Relaxed structures from a DFT study of the aqueous cleavage of the Ga-O bond of Ga(OH)2(H2O)-OGa(OH)2(H2O) (a cluster model of Ga2O3) by water; 3 further explicit waters, hydrolysis

They can include metastable forms and fragments. Learned potentials proposed many of the starting structures.

The reactants' complex (2 Ga, 16 H and 11 O atoms, singlet), relaxed in B3LYP-D4 in a continuum of water:
29
pbc="F F F"
O 2.584 -1.538 -1.196
Ga 1.611 -0.68 0.086
O 2.047 -0.778 1.874
O 1.661 1.223 -0.198
O -0.183 -1.203 -0.183
Ga -1.431 -0.483 -1.45
O -2.011 1.152 -0.799
O -0.447 -0.167 -2.989
O 1.376 1.732 -2.719
O -1.49 -1.688 2.069
O -0.371 2.185 1.057
O -0.041 0.353 3.135
O -2.854 -1.646 -1.57
H 3.529 -1.332 -1.133
H 2.198 -1.689 2.17
H 0.893 1.684 0.302
H 1.578 1.488 -1.177
H -2.956 1.142 -0.587
H -0.018 -0.969 -3.323
H 0.668 1.042 -2.889
H 0.957 2.587 -2.901
H -2.425 -1.466 1.943
H -1.112 -0.943 2.598
H -1.062 1.806 0.445
H -0.365 1.607 1.853
H 0.801 -0.053 2.789
H 0.116 0.566 4.067
H -0.662 -1.433 0.67
H -2.591 -2.5 -1.946

The products' complex (2 Ga, 16 H and 11 O atoms, singlet), relaxed in B3LYP-D4 in a continuum of water:
29
pbc="F F F"
O -0.389 2.404 1.324
Ga 1.085 1.301 1.498
O 2.494 1.874 2.526
O 1.677 1.182 -0.336
O 0.567 -0.397 2.053
Ga -0.404 -1.517 -1.413
O 1.288 -2.247 -1.563
O -1.788 -2.393 -2.247
O -0.197 0.286 -1.803
O -2.209 1.681 -0.47
O -3.3 -0.526 0.651
O 3.324 -0.827 -0.612
O -0.948 -1.672 0.439
H -0.788 2.616 2.181
H 2.774 2.769 2.282
H 0.916 0.86 -0.965
H 2.403 0.486 -0.443
H 1.299 -3.202 -1.401
H -1.693 -2.377 -3.211
H -0.98 0.798 -1.5
H 1.314 -0.936 2.357
H -2.703 2.455 -0.778
H -1.558 2.015 0.214
H -3.024 0.348 0.271
H -3.58 -0.336 1.56
H 2.617 -1.427 -0.988
H 3.994 -0.745 -1.308
H -0.322 -1.184 1.094
H -1.87 -1.289 0.588
